Relaxed surfaces of Sr5Ti2O9 (I4/mmm)

Miller indices refer to the conventional cell with roughly a = 3.8 Å, c = 30.5 Å. A slab's termination, or an adsorbate's site, needn't be the most stable one. Unless it was free, the lattice is the bulk crystal's, which may come from another functional.

A (110) slab (36 O, 20 Sr and 8 Ti atoms), relaxed in r2SCAN+U:
64
Lattice="5.4537 0 0 -2.7269 15.3124 0 0 0 26.3075" pbc="T T F"
O 3.795 2.057 7.973
O -1.069 13.256 7.973
O 0 0 8.893
Sr 2.727 0 8.956
Ti -0.262 1.991 9.055
O 0.091 3.913 9.137
Sr 2.663 3.93 9.119
Sr 0.063 11.382 9.119
O 2.636 11.399 9.137
Ti 2.988 13.321 9.055
Sr -0.024 6.425 9.312
Sr 2.751 8.887 9.312
O 2.756 6.426 9.395
O -0.029 8.887 9.395
O 1.567 1.899 10.178
O 1.16 13.413 10.178
O 4.268 1.92 10.624
O -1.542 13.392 10.624
Ti 2.613 1.964 11.74
O 2.715 3.939 11.745
O 0.012 11.373 11.745
Ti 0.114 13.349 11.74
Sr 0 0 11.805
O 2.727 0 11.821
Sr -0.052 3.796 11.818
O -0.009 6.359 11.817
O 2.736 8.953 11.817
Sr 2.778 11.516 11.818
Sr 2.714 6.394 11.864
Sr 0.013 8.918 11.864
O 1.206 1.979 12.99
O 1.521 13.334 12.99
O 3.933 1.979 13.318
O -1.206 13.334 13.318
Sr -0.013 6.394 14.444
Sr 2.739 8.918 14.444
O 0 0 14.486
Sr 2.727 0 14.502
Sr 2.675 3.796 14.49
O 2.718 6.359 14.491
O 0.009 8.953 14.491
Sr 0.052 11.516 14.49
Ti -0.114 1.964 14.567
O -0.012 3.939 14.563
O 2.738 11.373 14.563
Ti 2.841 13.349 14.567
O 1.542 1.92 15.684
O 1.185 13.392 15.684
O 4.294 1.899 16.13
O -1.567 13.413 16.13
O 0.029 6.426 16.912
O 2.698 8.887 16.912
Sr 2.703 6.425 16.995
Sr 0.024 8.887 16.995
Sr -0.063 3.93 17.189
O 2.818 3.913 17.171
O -0.091 11.399 17.171
Sr 2.79 11.382 17.189
Ti 2.465 1.991 17.252
Ti 0.262 13.321 17.252
Sr 0 0 17.351
O 2.727 0 17.414
O 1.069 2.057 18.334
O 1.658 13.256 18.334

A (001) slab (9 O, 5 Sr and 2 Ti atoms), relaxed in r2SCAN+U with the first 7 atoms held:
16
Lattice="3.8564 0 0 0 3.8564 0 0 0 28.2995" pbc="T T F"
O 0 0 11.67
Sr 1.928 1.928 11.67
O 1.928 0 13.647
O 0 1.928 13.647
Ti 0 0 13.668
Sr 1.928 1.928 15.493
O 0 0 15.639
O 0 0 7.711
Sr 1.928 1.928 7.892
Ti 0 0 9.647
O 1.928 0 9.68
O 0 1.928 9.68
Sr 0 0 18.095
O 1.928 1.928 18.092
O 0 0 20.512
Sr 1.928 1.928 20.545

A (101) slab (54 O, 30 Sr and 12 Ti atoms), relaxed in r2SCAN+U:
96
Lattice="7.7127 0 0 -1.9282 15.4333 0 0 0 26.8785" pbc="T T F"
Sr 0 15.409 7.84
O 0.151 2.032 7.891
O 3.706 2.032 7.891
Sr 5.785 3.669 8.405
Sr 1.928 3.724 8.48
O 0 13.075 8.793
O 5.788 6.069 9.033
O 1.928 6.119 9.085
Sr 5.794 8.492 9.146
Sr 1.924 8.505 9.161
O 1.893 11.009 9.301
O 5.82 11.005 9.294
O 3.857 12.987 9.262
Ti 1.915 12.862 9.373
Ti 5.798 12.859 9.371
O -1.847 14.988 9.39
O 1.848 14.99 9.39
Ti -0.029 1.482 9.623
Ti 3.886 1.483 9.622
O 1.929 1.507 9.874
O 5.785 1.543 9.85
O -0.016 3.479 10.187
O 3.873 3.481 10.185
Sr -0.007 5.869 10.568
Sr 3.871 5.873 10.561
O -0.009 8.436 10.696
O 3.871 8.451 10.674
Sr -0.002 10.936 11.111
Sr 3.859 10.965 11.063
O 1.795 12.892 11.171
O 5.918 12.887 11.169
Sr 3.857 14.737 11.342
Sr 0 14.776 11.489
O 0.011 1.174 11.771
O 3.845 1.177 11.772
Sr 1.929 3.006 11.973
Sr 5.784 3.017 11.966
O 1.931 5.579 12.519
O 5.781 5.586 12.517
Sr 1.932 8.13 12.73
Sr 5.781 8.135 12.729
O 1.939 10.591 12.895
O 5.774 10.592 12.9
O 3.857 12.568 13.067
O 0 12.526 13.182
Ti 1.919 12.53 13.277
Ti 5.794 12.53 13.279
O 1.928 14.47 13.439
O 5.785 14.47 13.439
Ti -0.01 0.976 13.599
Ti 3.866 0.976 13.601
O 5.785 0.98 13.697
O 1.928 0.938 13.812
O 0.01 2.914 13.979
O 3.846 2.915 13.984
Sr 0.003 5.371 14.149
Sr 3.853 5.376 14.148
O 0.004 7.92 14.361
O 3.854 7.927 14.359
Sr 0.001 10.489 14.912
Sr 3.855 10.5 14.905
O 1.939 12.329 15.106
O 5.773 12.332 15.108
Sr 3.857 14.163 15.39
Sr 0 14.202 15.537
O 3.99 0.614 15.707
O 7.579 0.619 15.709
Sr 1.925 2.541 15.816
Sr 5.786 2.57 15.767
O 1.914 5.056 16.205
O 5.794 5.07 16.183
Sr 1.914 7.633 16.317
Sr 5.792 7.637 16.31
O 1.912 10.025 16.693
O 5.8 10.027 16.692
O 0 11.963 17.028
O 3.856 11.999 17.005
Ti 1.898 12.023 17.256
Ti 5.814 12.024 17.256
Ti -0.014 0.647 17.507
Ti 3.87 0.644 17.505
O 2.009 13.95 17.488
O 5.703 13.951 17.488
O 1.928 0.519 17.616
O -0.036 2.502 17.584
O 3.892 2.497 17.577
Sr -0.009 5.014 17.733
Sr 3.861 5.001 17.718
O -0.004 7.438 17.846
O 3.856 7.387 17.794
O 5.784 0.431 18.086
Sr 3.857 9.782 18.398
Sr -0.001 9.838 18.474
O 2.078 11.474 18.988
O 5.634 11.475 18.988
Sr 3.856 13.53 19.039
